Relaxed crystal structures

Rb2Al2Sb2O7 (P-3m1), relaxed in r2SCAN+rVV10:
{"group": "P-3m1", "cell": {"a": 5.668, "c": 8.271}, "sites": [["Rb", "2d", "1/3", "2/3", 0.5932], ["Sb", "2d", "1/3", "2/3", 0.1515], ["Al", "2c", 0, 0, 0.2065], ["O", "1a", 0, 0, 0], ["O", "6i", 0.1683, 0.8317, 0.2826]]}

RbZrSbO5 (Pnma), relaxed in r2SCAN:
{"group": "Pnma", "cell": {"a": 6.567, "b": 3.922, "c": 19.678}, "sites": [["Rb", "4c", 0.3229, 0.75, 0.204], ["Zr", "4c", 0.2085, 0.25, 0.0304], ["Sb", "4c", 0.7542, 0.25, 0.1099], ["O", "4c", 0.8456, 0.25, 1.0019], ["O", "4c", 0.2372, 0.25, 0.9176], ["O", "4c", 0.0533, 0.25, 0.1178], ["O", "4c", 0.4754, 0.25, 0.0707], ["O", "4c", 0.6747, 0.25, 0.2003]]}

RbSc2SbS5 (C2/m), relaxed in r2SCAN+rVV10:
{"group": "C2/m", "cell": {"a": 18.782, "b": 3.786, "c": 12.773, "beta": 96.75}, "sites": [["Rb", "4i", 0.675, 0, 0.3097], ["Sc", "2a", 0, 0, 0], ["Sc", "2d", 0, 0.5, 0.5], ["Sc", "4i", 0.3325, 0, 0.0013], ["Sb", "4i", 0.9132, 0, 0.2701], ["S", "4i", 0.7872, 0, 0.1176], ["S", "4i", 0.1207, 0, 0.1076], ["S", "4i", 0.4555, 0, 0.1176], ["S", "4i", 0.0376, 0, 0.3801], ["S", "4i", 0.3712, 0, 0.3921]]}

RbY2SbS5 (Cmc21), relaxed in r2SCAN+rVV10:
{"group": "Cmc2_1", "cell": {"a": 3.958, "b": 13.524, "c": 17.402}, "sites": [["Rb", "4a", 0, 0.5262, 0.25], ["Y", "4a", 0, -0.0117, -0.004], ["Y", "4a", 0, 0.7155, 0.9042], ["Sb", "4a", 0, 0.2671, 0.1281], ["S", "4a", 0, 0.213, 0.258], ["S", "4a", 0, 0.6113, 0.0448], ["S", "4a", 0, 0.3542, 0.9486], ["S", "4a", 0, 0.8927, 0.138], ["S", "4a", 0, 0.0927, 0.8668]]}

RbY2SbS5 (P21/m), relaxed in r2SCAN+rVV10:
{"group": "P2_1/m", "cell": {"a": 5.473, "b": 7.818, "c": 12.162, "beta": 101.38}, "sites": [["Rb", "2e", 0.2106, 0.25, 0.4393], ["Y", "2a", 0, 0, 0], ["Y", "2e", 0.5848, 0.75, 0.1871], ["Sb", "2e", 0.6069, 0.25, 0.2016], ["S", "2b", 0.5, 0, 0], ["S", "2e", 0.0522, 0.25, 0.1601], ["S", "2e", 0.0714, 0.75, 0.1569], ["S", "4f", 0.6649, 0.0062, 0.335]]}

RbY2SbS5 (Fmmm), relaxed in r2SCAN+rVV10:
{"group": "Fmmm", "cell": {"a": 7.891, "b": 10.868, "c": 22.703}, "sites": [["Rb", "8c", 0, 0.25, 0.25], ["Y", "8e", 0.25, 0.25, 0], ["Y", "8i", 0, 0, 0.0975], ["Sb", "8i", 0, 0, 0.3939], ["S", "8g", 0.2264, 0, 0], ["S", "16m", 0, 0.2476, 0.0834], ["S", "16n", 0.2387, 0, 0.3249]]}

RbY2SbO5 (Fmmm), relaxed in r2SCAN:
{"group": "Fmmm", "cell": {"a": 6.965, "b": 9.072, "c": 19.577}, "sites": [["Rb", "8c", 0, 0.25, 0.25], ["Y", "8e", 0.25, 0.25, 0], ["Y", "8i", 0, 0, 0.0989], ["Sb", "8i", 0, 0, 0.3966], ["O", "8g", 0.1967, 0, 0], ["O", "16m", 0, 0.2425, 0.077], ["O", "16n", 0.2274, 0, 0.3356]]}

RbSc2SbS5 (Fmmm), relaxed in r2SCAN:
{"group": "Fmmm", "cell": {"a": 7.556, "b": 10.45, "c": 22.601}, "sites": [["Rb", "8c", 0, 0.25, 0.25], ["Sc", "8e", 0.25, 0.25, 0], ["Sc", "8i", 0, 0, 0.0929], ["Sb", "8i", 0, 0, 0.396], ["S", "8g", 0.2289, 0, 0], ["S", "16m", 0, 0.2436, 0.0781], ["S", "16n", 0.2554, 0, 0.3286]]}

RbY2SbS5 (P3), relaxed in r2SCAN+rVV10:
{"group": "P3", "cell": {"a": 6.924, "c": 17.155}, "sites": [["Rb", "3d", 0.6847, -0.0006, 0.776], ["Y", "3d", 0.3367, 0.0005, 0.0029], ["Y", "1a", 0, 0, 0.1951], ["Y", "1c", "2/3", "1/3", 0.3722], ["Y", "1b", "1/3", "2/3", 0.5529], ["Sb", "1b", "1/3", "2/3", 0.2183], ["Sb", "1a", 0, 0, 0.4005], ["Sb", "1c", "2/3", "1/3", 0.5806], ["S", "1a", 0, 0, 0.9192], ["S", "1b", "1/3", "2/3", 0.9175], ["S", "1c", "2/3", "1/3", 0.9173], ["S", "3d", 0.6805, -0.0015, 0.0922], ["S", "3d", 0.3383, 0.9999, 0.2773], ["S", "3d", 0.6692, -0.0004, 0.4581], ["S", "3d", 0.3631, -0.0024, 0.6464]]}

Rb3Y4Sb3S12 (P-1), relaxed in r2SCAN+rVV10:
{"group": "P-1", "cell": {"a": 6.953, "b": 6.975, "c": 14.441, "alpha": 80.29, "beta": 85.17, "gamma": 60.13}, "sites": [["Rb", "1a", 0, 0, 0], ["Rb", "2i", 0.2977, 0.3498, 0.0002], ["Y", "2i", 0.3303, 0.831, 0.5001], ["Y", "2i", 0.3365, 0.0851, 0.7327], ["Sb", "1g", 0, 0.5, 0.5], ["Sb", "2i", 0.339, 0.585, 0.2417], ["S", "2i", 0.0029, 0.64, 0.1676], ["S", "2i", 0.0146, 0.1275, 0.6047], ["S", "2i", 0.3333, 0.4512, 0.6045], ["S", "2i", 0.3485, 0.1857, 0.3956], ["S", "2i", 0.3682, 0.9116, 0.1586], ["S", "2i", 0.3689, 0.7166, 0.8413]]}

RbY2SbS5 (C2/m), relaxed in r2SCAN+rVV10:
{"group": "C2/m", "cell": {"a": 7.945, "b": 10.946, "c": 11.362, "beta": 102.49}, "sites": [["Rb", "4f", 0.25, 0.25, 0.5], ["Y", "4e", 0.25, 0.25, 0], ["Y", "4i", 0.0601, 0, 0.197], ["Sb", "4i", 0.5674, 0, 0.217], ["S", "4i", 0.2263, 0, -0.0001], ["S", "8j", 0.0526, 0.2474, 0.1699], ["S", "4i", 0.3691, 0, 0.3534], ["S", "4i", 0.8509, 0, 0.3568]]}

RbY2SbS5 (P21/c), relaxed in r2SCAN:
{"group": "P2_1/c", "cell": {"a": 11.194, "b": 11.034, "c": 8.004, "beta": 100.38}, "sites": [["Rb", "4e", 0.0291, 0.2467, 0.1321], ["Y", "4e", 0.3015, 0.5206, 0.9506], ["Y", "4e", 0.4611, 0.2497, 0.7408], ["Sb", "4e", 0.2773, 0.5276, 0.4439], ["S", "4e", 0.142, 0.5495, 0.1691], ["S", "4e", 0.1445, 0.5517, 0.6517], ["S", "4e", 0.2948, 0.2242, 0.4489], ["S", "4e", 0.3691, 0.7403, 0.4664], ["S", "4e", 0.5002, 0.5003, 0.2232]]}

RbY2SbS5 (P21/c), relaxed in r2SCAN+rVV10:
{"group": "P2_1/c", "cell": {"a": 11.026, "b": 10.987, "c": 7.969, "beta": 100.48}, "sites": [["Rb", "4e", 0.0275, 0.2482, 0.1319], ["Y", "4e", 0.2987, 0.5198, 0.95], ["Y", "4e", 0.4617, 0.2497, 0.7412], ["Sb", "4e", 0.2757, 0.5259, 0.4436], ["S", "4e", 0.1376, 0.5484, 0.168], ["S", "4e", 0.1405, 0.5506, 0.6509], ["S", "4e", 0.2921, 0.2259, 0.4485], ["S", "4e", 0.366, 0.7407, 0.4654], ["S", "4e", 0.5002, 0.5004, 0.2242]]}

RbSbSiO5 (Immm), relaxed in r2SCAN:
{"group": "Immm", "cell": {"a": 7.465, "b": 16.618, "c": 7.723}, "sites": [["Rb", "4f", 0.7875, 0.5, 0], ["Rb", "4h", 0, 0.6049, 0.5], ["Sb", "8k", 0.25, 0.25, 0.25], ["Si", "8l", 0, 0.093, 0.2064], ["O", "4i", 0, 0, 0.2819], ["O", "4g", 0, 0.0848, 0], ["O", "16o", 0.1841, 0.1323, 0.2748], ["O", "8l", 0, 0.2854, 0.2197], ["O", "8n", 0.2761, 0.2314, 0]]}

RbSb2O5F (I41md), relaxed in r2SCAN+rVV10:
{"group": "I4_1md", "cell": {"a": 7.364, "c": 10.015}, "sites": [["Rb", "4a", 0, 0, 0.505], ["Sb", "8b", 0, 0.2641, 0.1347], ["F", "4a", 0, 0, 0.2154], ["O", "4a", 0, 0, 0.8011], ["O", "16c", 0.1973, 0.1873, 0.019]]}

RbSb2O5F (I-4m2), relaxed in r2SCAN+rVV10:
{"group": "I-4m2", "cell": {"a": 7.376, "c": 10.032}, "sites": [["Rb", "2b", 0, 0, 0.5], ["Rb", "2d", 0, 0.5, 0.75], ["Sb", "8i", 0, 0.2645, 0.1202], ["F", "4e", 0, 0, 0.2018], ["O", "4f", 0, 0.5, 0.0381], ["O", "8g", 0.1907, 0.1907, 0], ["O", "8h", 0.1937, 0.6937, 0.25]]}

RbSb2O5F (Cm), relaxed in r2SCAN+rVV10:
{"group": "Cm", "cell": {"a": 5.388, "b": 9.12, "c": 6.196, "beta": 90.7}, "sites": [["Rb", "2a", 0, 0, 0], ["Sb", "4b", 0.0225, 0.3225, 0.51], ["F", "2a", 0.3963, 0, 0.3089], ["O", "2a", 0.6346, 0, 0.6579], ["O", "4b", 0.814, 0.1969, 0.3211], ["O", "4b", 0.2207, 0.1868, 0.6871]]}
